Relaxed structures from a DFT study of the aqueous equilibrium [Cu(C2H3O2)(H2O)5]⁺ ⇌ [Cu(C2H3O2)(OH)(H2O)3] + H2O + H⁺; ligand, in any protonation state: acetate

They can include metastable forms and fragments. Learned potentials proposed many of the starting structures.

A dissolved species (2 C, 1 Cu, 13 H and 7 O atoms, charge +1, doublet), relaxed in B3LYP-D4 in a continuum of water:
23
pbc="F F F"
Cu 0.298 0.812 -0.044
O -0.871 -0.741 0.179
C -0.548 -1.984 0.221
C -1.692 -2.946 0.434
O 0.626 -2.408 0.101
H -1.343 -3.986 0.42
H -2.45 -2.795 -0.35
H -2.172 -2.728 1.401
O 0.583 0.962 2.296
O -1.343 2.051 0.206
O 2 -0.268 -0.262
O -0.153 0.865 -2.356
O 1.394 2.52 -0.209
H 0.52 0.089 2.715
H 1.465 1.285 2.54
H -1.535 2.173 1.151
H -2.151 1.662 -0.169
H 1.622 -1.204 -0.163
H 2.347 -0.209 -1.168
H -0.288 -0.033 -2.698
H 0.577 1.221 -2.886
H 2.21 2.418 -0.728
H 0.905 3.247 -0.63

A dissolved species (2 C, 1 Cu, 11 H and 6 O atoms, charge +1, doublet), relaxed in B3LYP-D4 in a continuum of water:
20
pbc="F F F"
Cu 0.582 0.822 0.012
O -0.131 -0.828 0.757
C -0.048 -2.024 0.286
C -0.822 -3.077 1.04
O 0.607 -2.327 -0.738
H -0.673 -2.958 2.122
H -0.527 -4.084 0.721
H -1.895 -2.932 0.835
O -1.232 1.279 -1.271
O 1.678 -0.096 -1.383
O 1.496 2.562 -0.457
O -0.014 1.705 1.743
H 0.96 3.36 -0.308
H 1.336 -1.048 -1.305
H -1.999 0.744 -1.011
H -0.285 2.637 1.678
H 1.793 2.616 -1.382
H -1.54 2.198 -1.214
H 1.472 0.211 -2.282
H -0.76 1.239 2.158

A dissolved species (2 C, 1 Cu, 9 H and 5 O atoms, charge +1, doublet), relaxed in B3LYP-D4 in a continuum of water:
17
pbc="F F F"
Cu -0.125 -0.201 -0.745
O 1.103 1.111 0.193
C 1.316 0.24 1.099
C 2.159 0.53 2.294
O 0.738 -0.888 0.943
H 2.673 -0.381 2.629
H 1.492 0.866 3.105
H 2.878 1.33 2.077
O -2.056 0.52 0.121
O -0.755 -1.953 -1.502
O -0.344 0.728 -2.508
H -2.171 0.266 1.051
H -1.116 0.445 -3.027
H -1.491 -1.892 -2.136
H -0.415 1.696 -2.437
H -1.042 -2.592 -0.827
H -2.844 0.175 -0.33

A dissolved species (2 C, 1 Cu, 13 H and 7 O atoms, charge +1, doublet), relaxed in B3LYP-D4 in a continuum of water:
23
pbc="F F F"
Cu -0.551 -0.647 -0.198
O 0.583 0.947 -0.114
C 1.277 1.388 0.873
C 2.098 2.623 0.591
O 1.298 0.855 2.008
H 2.809 2.408 -0.222
H 1.436 3.431 0.242
H 2.645 2.949 1.485
O -2.56 0.53 0.176
O -0.716 -0.273 -2.218
O -0.416 -1.047 1.782
O -1.736 -2.293 -0.43
O 1.256 -2.103 -0.656
H -2.528 1.429 -0.187
H -2.704 0.657 1.127
H -1.627 -0.316 -2.556
H -0.401 0.622 -2.432
H -0.061 -1.934 1.952
H 0.298 -0.384 2.054
H -1.402 -2.904 -1.109
H -2.641 -2.068 -0.706
H 1.946 -2.023 0.022
H 1.697 -1.845 -1.481

A dissolved species (2 C, 1 Cu, 9 H and 5 O atoms, charge +1, doublet), relaxed in B3LYP-D4 in a continuum of water:
17
pbc="F F F"
Cu -0.462 -0.867 -0.568
O 0.147 0.877 -0.027
C 0.408 1.308 1.162
C 0.932 2.72 1.234
O 0.261 0.623 2.198
H 0.293 3.388 0.638
H 1.94 2.744 0.791
H 0.982 3.066 2.274
O -0.688 -1.541 1.262
O -0.494 -0.148 -2.429
O -1.047 -2.635 -1.286
H 0.06 0.644 -2.54
H -0.181 -2.348 1.455
H -0.679 -2.901 -2.146
H -0.297 -0.784 1.822
H -0.256 -0.754 -3.152
H -0.916 -3.392 -0.689

A dissolved species with 12 outer waters (2 C, 1 Cu, 37 H and 19 O atoms, charge +1, doublet), relaxed in B3LYP-D4 in a continuum of water:
59
pbc="F F F"
Cu -0.373 -0.372 0.401
O 0.977 1.035 0.849
C 1.809 1.047 1.826
C 2.942 2.035 1.72
O 1.7 0.3 2.829
H 3.483 1.87 0.776
H 2.527 3.055 1.684
H 3.629 1.946 2.57
O -2.25 1.136 0.475
O -0.136 0.153 -1.554
O -0.597 -0.795 2.367
O -1.598 -1.922 -0.066
O 1.407 -1.974 0.009
H -2.127 1.995 0.011
H -2.408 1.331 1.425
H -0.92 -0.001 -2.151
H 0.071 1.119 -1.609
H -0.705 -1.768 2.514
H 0.293 -0.508 2.732
H -1.206 -2.422 -0.831
H -2.489 -1.581 -0.365
H 1.703 -2.538 0.77
H 2.189 -1.549 -0.381
O -0.1 -3.25 -1.85
H 0.002 -2.81 -2.708
H 0.603 -2.858 -1.273
O -2.959 2.493 -3.462
H -2.54 2.957 -4.203
H -2.556 2.886 -2.648
O -3.806 -0.662 -0.878
H -3.441 -0.519 -1.779
H -3.426 0.091 -0.364
O 1.849 -3.581 2.135
H 0.89 -3.624 2.321
H 2.241 -3.009 2.836
O -2.284 -0.094 -3.137
H -2.217 -0.574 -3.976
H -2.528 0.843 -3.368
O 3.117 -1.829 3.863
H 2.907 -1.884 4.808
H 2.703 -0.99 3.56
O -2.375 1.161 3.238
H -1.8 0.377 3.1
H -3.195 0.812 3.619
O 2.588 -0.365 -2.092
H 1.61 -0.301 -2.047
H 2.771 -0.988 -2.812
O -0.996 -3.459 2.21
H -1.694 -3.922 2.699
H -1.394 -3.185 1.356
O 0.784 2.721 -1.252
H 1.003 2.278 -0.399
H 1.618 2.704 -1.78
O -1.828 3.361 -1.122
H -0.847 3.286 -1.219
H -2 4.261 -0.807
O 3.159 2.295 -2.565
H 3.177 2.472 -3.518
H 3.042 1.317 -2.486

A dissolved species (2 C, 1 Cu, 10 H and 6 O atoms, doublet), relaxed in B3LYP-D4 in a continuum of water:
19
pbc="F F F"
Cu 0.331 -1.1 0.586
O -1.927 1.095 -0.274
C -0.834 1.573 0.12
C -0.601 3.066 0.08
O 0.138 0.866 0.564
H -0.244 3.414 1.061
H 0.192 3.282 -0.654
H -1.514 3.605 -0.201
O 0.778 -1.031 -1.734
O 0.701 -2.932 0.877
O -1.694 -1.379 0.415
O 2.29 -0.707 1.187
H -0.109 -3.448 0.759
H -1.961 -0.471 0.061
H 0.694 -1.914 -2.126
H 2.681 0.061 0.738
H 2.883 -1.453 0.998
H -1.911 -2.029 -0.272
H 0.107 -0.497 -2.188

A dissolved species (2 C, 1 Cu, 8 H and 5 O atoms, doublet), relaxed in B3LYP-D4 in a continuum of water:
16
pbc="F F F"
Cu -0.445 -0.201 -1.318
O -0.273 -0.037 0.624
C 0.755 0.249 1.34
C 0.512 0.353 2.826
O 1.904 0.436 0.87
H -0.253 1.122 3.017
H 1.435 0.604 3.364
H 0.113 -0.604 3.196
O -2.457 -0.323 -0.936
O -0.853 -0.355 -3.142
O 1.543 -0.092 -1.608
H -2.941 -0.855 -1.59
H -2.668 -0.701 -0.066
H -0.035 -0.391 -3.658
H 1.868 0.186 -0.687
H 1.796 0.607 -2.233

A dissolved species (2 C, 1 Cu, 6 H and 4 O atoms, doublet), relaxed in B3LYP-D4 in a continuum of water:
13
pbc="F F F"
Cu -0.415 0.155 -1.135
O 1.166 0.694 0.062
C 0.694 -0.062 0.974
C 1.352 -0.178 2.31
O -0.383 -0.69 0.7
H 0.988 0.651 2.94
H 1.085 -1.127 2.794
H 2.441 -0.08 2.212
O -2.076 -0.792 -1.795
O -0.184 1.075 -2.736
H -2.759 -0.937 -1.118
H 0.609 1.629 -2.676
H -2.52 -0.338 -2.532

A dissolved species (2 C, 1 Cu, 8 H and 5 O atoms, doublet), relaxed in B3LYP-D4 in a continuum of water:
16
pbc="F F F"
Cu -0.364 0.862 -1.062
O -0.283 -0.115 0.633
C 0.404 -1.152 0.947
C 0.313 -1.628 2.378
O 1.135 -1.78 0.141
H -0.353 -0.995 2.977
H 1.322 -1.63 2.819
H -0.052 -2.667 2.388
O -1.668 2.097 -0.075
O -0.48 2.026 -2.53
O 0.697 -0.534 -2.046
H -0.009 1.648 -3.287
H 1.481 -0.168 -2.488
H -1.518 2.142 0.884
H 1.018 -1.121 -1.281
H -1.641 3.013 -0.398

A dissolved species (2 C, 1 Cu, 10 H and 6 O atoms, doublet), relaxed in B3LYP-D4 in a continuum of water:
19
pbc="F F F"
Cu 0.293 -0.268 1.181
O -0.405 -0.489 -0.657
C -0.968 0.364 -1.428
C -1.369 -0.11 -2.806
O -1.203 1.556 -1.103
H -1.09 -1.157 -2.975
H -0.888 0.531 -3.562
H -2.458 0.007 -2.922
O 0.64 -2.329 1.072
O 0.782 -0.366 3.004
O 2.374 0.303 0.275
O -0.344 1.682 1.318
H 2.904 0.794 0.923
H 0.033 -2.773 0.457
H 0.738 0.519 3.393
H -0.758 1.796 0.401
H 0.513 -2.766 1.931
H -1.06 1.785 1.964
H 2.264 0.92 -0.467

A dissolved species (2 C, 1 Cu, 8 H and 5 O atoms, doublet), relaxed in B3LYP-D4 in a continuum of water:
16
pbc="F F F"
Cu 0.56 0.315 -0.747
O 0.773 0.911 1.289
C 0.298 -0.221 1.609
C 0.038 -0.591 3.036
O 0.012 -1.032 0.663
H 0.68 -0.015 3.715
H 0.181 -1.67 3.187
H -1.014 -0.351 3.263
O 1.388 1.743 -1.633
O -1.635 0.939 -1.019
O 0.667 -1.055 -2.291
H -1.729 1.557 -1.761
H 1.399 1.595 -2.59
H -0.085 -1.671 -2.307
H -2.219 0.196 -1.242
H 0.687 -0.648 -3.173

A dissolved species (2 C, 1 Cu, 10 H and 6 O atoms, doublet), relaxed in B3LYP-D4 in a continuum of water:
19
pbc="F F F"
Cu -0.718 -0.711 0.517
O 1.481 0.038 -1.8
C 1.865 0.234 -0.618
C 3.21 0.875 -0.363
O 1.173 -0.059 0.418
H 3.724 0.369 0.467
H 3.042 1.922 -0.06
H 3.835 0.862 -1.265
O -1.691 1.412 0.077
O -0.771 -1.134 -1.455
O -0.699 -0.661 2.41
O -2.546 -1.703 0.659
H -1.517 -0.719 -1.916
H -3.003 -1.471 1.484
H -1.866 1.846 0.927
H 0.145 -0.28 2.693
H -3.173 -1.497 -0.054
H 0.072 -0.671 -1.777
H -2.563 1.347 -0.344

A dissolved species (2 C, 1 Cu, 8 H and 5 O atoms, doublet), relaxed in B3LYP-D4 in a continuum of water:
16
pbc="F F F"
Cu 0.561 0.326 -0.753
O 0.773 0.925 1.285
C 0.303 -0.209 1.604
C 0.045 -0.582 3.031
O 0.022 -1.022 0.658
H 0.677 0.005 3.71
H 0.204 -1.658 3.184
H -1.012 -0.359 3.255
O 1.378 1.758 -1.642
O -1.635 0.945 -1.024
O 0.672 -1.048 -2.292
H -1.765 1.438 -1.85
H 1.406 1.601 -2.597
H -0.077 -1.668 -2.305
H -2.24 0.189 -1.09
H 0.686 -0.641 -3.175

A dissolved species with 12 outer waters (2 C, 1 Cu, 34 H and 18 O atoms, doublet), relaxed in B3LYP-D4 in a continuum of water:
55
pbc="F F F"
Cu 1.211 -0.233 0.932
O -1.508 1.596 0.991
C -0.437 2.258 1.037
C -0.478 3.765 1.051
O 0.718 1.71 1.093
H -0.247 4.109 2.072
H 0.293 4.173 0.383
H -1.471 4.134 0.767
O 0.584 -0.298 -1.356
O 1.849 -2.069 0.985
O -0.588 -0.793 1.66
O 3.107 0.428 0.709
H 1.46 -2.528 1.744
H -1.154 -0.011 1.427
H 0.633 -1.259 -1.549
H 3.281 1.089 -0.026
H 3.732 -0.323 0.578
H -0.963 -1.581 1.182
H -0.37 -0.051 -1.467
O -4.824 -4.163 -1.074
H -5.756 -4.123 -0.812
H -4.524 -3.224 -1.1
O 0.77 -3.048 -1.173
H 1.273 -2.781 -0.337
H 1.255 -3.78 -1.581
O -1.995 0.568 -1.605
H -1.964 1 -0.728
H -2.623 -0.178 -1.481
O -1.561 -2.842 0.222
H -1.982 -3.687 0.513
H -0.802 -3.079 -0.363
O 3.644 2.15 -1.232
H 3.459 3.068 -0.925
H 2.999 1.964 -1.957
O -3.004 -5.099 0.779
H -3.398 -5.124 1.664
H -3.741 -4.835 0.174
O 3.144 4.649 -0.126
H 3.94 5.198 -0.064
H 3.025 4.259 0.775
O 2.686 3.29 2.214
H 2.014 2.682 1.824
H 3.461 2.727 2.367
O -3.655 -1.611 -0.952
H -4.147 -1.189 -0.231
H -2.87 -2.036 -0.511
O 4.436 -1.971 0.617
H 4.624 -2.315 -0.269
H 3.465 -2.169 0.779
O 1.858 1.315 -3.145
H 1.195 1.957 -3.439
H 1.37 0.704 -2.536
O -4.06 2.63 0.794
H -3.131 2.309 0.866
H -4.228 2.668 -0.159

A dissolved species with 12 outer waters (2 C, 1 Cu, 36 H and 19 O atoms, doublet), relaxed in B3LYP-D4 in a continuum of water:
58
pbc="F F F"
Cu -0.074 -0.711 -0.235
O -2.34 1.386 -1.25
C -1.736 1.744 -0.209
C -2.108 3.031 0.483
O -0.783 1.065 0.319
H -2.264 2.849 1.555
H -1.271 3.74 0.388
H -3.01 3.469 0.038
O -0.51 -0.225 -2.199
O 0.583 -2.432 -0.838
O -3.924 -0.801 -0.355
O 2.063 0.068 0.138
H 0.525 -3.081 -0.122
H -3.351 -0.162 -0.821
H -0.77 -1.048 -2.679
H 2.251 0.973 -0.24
H 2.628 -0.558 -0.366
H -3.601 -1.696 -0.615
H -1.329 0.328 -2.061
O -0.525 -1.495 1.579
H 0.255 -1.921 2.021
H -0.903 -0.864 2.254
O 1.678 -2.469 2.813
H 1.493 -2.818 3.699
H 2.058 -1.569 2.961
O 3.439 -0.247 -3.638
H 3.308 -0.909 -2.914
H 3.346 -0.751 -4.46
O -1.584 0.13 3.431
H -2.454 0.295 2.99
H -1.052 0.94 3.302
O 3.052 -1.913 -1.505
H 3.661 -2.628 -1.268
H 2.121 -2.236 -1.28
O 1.384 1.578 -3.243
H 2.131 0.966 -3.445
H 0.682 0.974 -2.92
O 1.369 4.146 0.99
H 2.085 4.626 1.434
H 1.065 3.471 1.645
O 0.389 2.074 2.558
H -0.005 1.702 1.73
H 1.144 1.478 2.754
O 2.545 2.478 -0.906
H 2.036 2.34 -1.74
H 2.055 3.124 -0.347
O -1.009 -2.819 -2.837
H -0.325 -2.832 -2.09
H -0.664 -3.374 -3.551
O 2.455 0.163 2.78
H 3.354 0.443 3.009
H 2.424 0.132 1.784
O -3.099 -3.322 -1.133
H -2.412 -3.222 -1.836
H -3.836 -3.782 -1.563
O -3.978 0.354 2.123
H -3.955 -0.141 1.264
H -4.708 -0.041 2.623
